Relaxed surfaces of Hf3In4O12 (P-1)

Miller indices refer to the conventional cell with roughly a = 6.2 Å, b = 6.2 Å, c = 6.2 Å, alpha = 99.4°, beta = 99.4°, gamma = 99.4°. A slab's termination, or an adsorbate's site, needn't be the most stable one. Unless it was free, the lattice is the bulk crystal's, which may come from another functional.

A (111) slab (12 Hf, 16 In and 48 O atoms), relaxed in r2SCAN:
76
Lattice="9.3736 0 0 4.7139 8.352 0 0 0 26.1082" pbc="T T F"
O 5.201 1.006 7.651
O 2.756 2.868 7.661
O 5.988 4.255 7.691
O 12.819 6.831 7.911
O 8.477 1.945 7.952
O 6.437 8.336 8.021
In 7.083 0.337 8.369
Hf 1.145 1.915 8.357
In 5.439 6.322 8.439
Hf 4.611 2.823 8.459
O 9.877 4.031 8.563
Hf 7.772 3.862 8.742
In 8.484 7.953 8.711
In 11.476 5.36 8.776
O 7.57 5.966 8.963
O 10.39 7.184 9.246
O 3.934 4.556 9.545
O 6.374 2.67 9.677
O 3.695 1.465 9.863
O 10.266 1.683 10.33
O 7.55 0.186 10.462
O 5.464 6.871 10.515
O 8.217 4.103 10.831
O 11.115 5.406 11.092
In 7.228 5.969 11.341
O 8.696 7.451 11.295
Hf 10.808 7.428 11.438
Hf 9.339 0.121 11.491
In 10.1 3.496 11.55
In 3.779 4.954 11.626
In 6.795 2.63 11.736
Hf 3.397 1.077 11.826
O 2.776 3.033 12.099
O 5.748 4.516 12.097
O 5.472 1.03 12.167
O 8.67 1.856 12.493
O 12.873 7.125 12.547
O 1.717 0.137 12.597
O 7.597 5.722 13.512
O 10.018 4.003 13.616
O 10.529 7.086 13.561
O 3.842 4.829 13.941
O 3.566 1.343 14.011
O 6.538 2.826 14.009
Hf 5.917 4.782 14.283
In 2.519 3.229 14.372
In 5.536 0.905 14.482
In 8.588 2.363 14.558
Hf 9.349 5.738 14.617
Hf 12.594 6.783 14.67
O 5.333 6.76 14.813
In 6.8 8.242 14.767
O 7.573 0.453 15.016
O 1.097 1.756 15.278
O 11.138 5.673 15.647
O 8.564 7.34 15.594
O 8.422 4.176 15.778
O 5.619 4.394 16.245
O 2.94 3.189 16.432
O 5.38 1.303 16.563
O 13.012 7.027 16.862
O 6.458 8.245 17.146
In 7.212 0.499 17.332
Hf 1.542 1.997 17.367
In 5.544 6.258 17.397
O 8.811 1.828 17.545
Hf 4.703 3.036 17.649
In 11.604 5.522 17.739
In 8.589 7.889 17.669
Hf 8.169 3.944 17.751
O 7.591 5.875 18.087
O 10.211 3.914 18.156
O 10.583 7.38 18.197
O 3.326 1.604 18.417
O 6.559 2.991 18.447
O 4.113 4.853 18.457

A (20-1) slab (12 Hf, 16 In and 48 O atoms), relaxed in r2SCAN:
76
Lattice="6.1797 0 0 -2.9901 12.8431 0 0 0 25.8062" pbc="T T F"
O 3.066 1.571 7.503
O 0.077 0.219 7.748
O 0.054 11.172 7.681
O 0.143 3.255 7.889
O -0.13 8.109 7.881
O 3.334 9.261 7.99
Hf 4.171 0.01 8.287
O -1.18 5.54 8.367
In 1.251 9.522 8.383
Hf 1.346 1.72 8.535
Hf 4.337 7.483 8.499
In -1.951 11.202 8.517
In 4.409 3.418 8.616
In 0.915 5.205 8.602
O 2.437 3.725 9.021
O 2.34 6.775 9.043
O 2.098 11.312 9.401
O 2.27 0.046 9.498
O 4.703 1.431 9.622
O -1.646 7.568 10.474
O 1.002 8.922 10.463
O 1.007 2.226 10.627
O -1.763 10.539 10.637
O 0.918 5.376 10.742
O 4.549 3.749 10.939
Hf 2.088 7.237 11.078
In 2.371 3.755 11.256
In 2.407 10.775 11.447
Hf 5.355 1.815 11.476
In -0.92 12.628 11.541
In -0.952 5.673 11.597
Hf -0.707 9.139 11.652
O 3.117 12.779 11.909
O 3.155 5.805 12.144
O 0.419 10.986 12.071
O 3.4 1.405 12.151
O 3.032 8.708 12.276
O 0.351 7.355 12.425
O 2.086 3.51 13.381
O 5.585 2.156 13.53
O -0.718 5.06 13.662
O -0.962 9.459 13.655
O -0.971 12.722 13.735
O 2.51 10.928 13.897
Hf 3.144 1.725 14.154
In 3.389 5.191 14.209
Hf 3.262 9.05 14.33
In 0.367 11.08 14.265
In 0.03 0.09 14.359
In 0.067 7.11 14.55
Hf 0.349 3.627 14.728
O 4.068 7.116 14.867
O 1.519 5.488 15.064
O 4.2 0.326 15.169
O 1.431 8.638 15.18
O 1.436 1.943 15.344
O 4.084 3.297 15.333
O 3.914 9.434 16.184
O 0.167 10.818 16.308
O -2.651 12.395 16.405
O 0.097 4.09 16.763
O 0 7.14 16.786
In 1.522 5.66 17.204
In 4.208 7.446 17.19
Hf 4.28 3.382 17.307
Hf 1.092 9.145 17.271
In 1.398 12.505 17.29
In 1.186 1.342 17.423
O 3.617 5.324 17.439
Hf -1.733 10.854 17.519
O 5.283 1.603 17.816
O 2.567 2.755 17.925
O 2.295 7.609 17.917
O 2.36 10.646 18.058
O -0.606 12.536 18.125
O -0.629 9.293 18.303
